Relaxed crystal structures

Y5Cu2Bi (I4/mcm), relaxed in r2SCAN:
{"group": "I4/mcm", "cell": {"a": 7.967, "c": 13.043}, "sites": [["Y", "4c", 0, 0, 0], ["Y", "16l", 0.154, 0.654, 0.1388], ["Cu", "8h", 0.3684, 0.8684, 0], ["Bi", "4a", 0, 0, 0.25]]}

Rh3CuZn4 (I4/mmm), relaxed in r2SCAN:
{"group": "I4/mmm", "cell": {"a": 4.206, "c": 11.84}, "sites": [["Rh", "2a", 0, 0, 0], ["Rh", "4e", 0, 0, 0.2516], ["Cu", "2b", 0, 0, 0.5], ["Zn", "8g", 0, 0.5, 0.1254]]}

La3Cu3In (Cmcm), relaxed in r2SCAN:
{"group": "Cmcm", "cell": {"a": 4.455, "b": 10.65, "c": 14.252}, "sites": [["La", "4c", 0, 0.0178, 0.25], ["La", "8f", 0, 0.2979, 0.1022], ["Cu", "4c", 0, 0.7148, 0.25], ["Cu", "8f", 0, 0.4131, 0.5997], ["In", "4a", 0, 0, 0]]}

Tb4Ru3Cu (P4/mmm), relaxed in r2SCAN:
{"group": "P4/mmm", "cell": {"a": 4.819, "c": 6.802}, "sites": [["Tb", "4i", 0, 0.5, 0.2458], ["Ru", "1a", 0, 0, 0], ["Ru", "1b", 0, 0, 0.5], ["Ru", "1c", 0.5, 0.5, 0], ["Cu", "1d", 0.5, 0.5, 0.5]]}
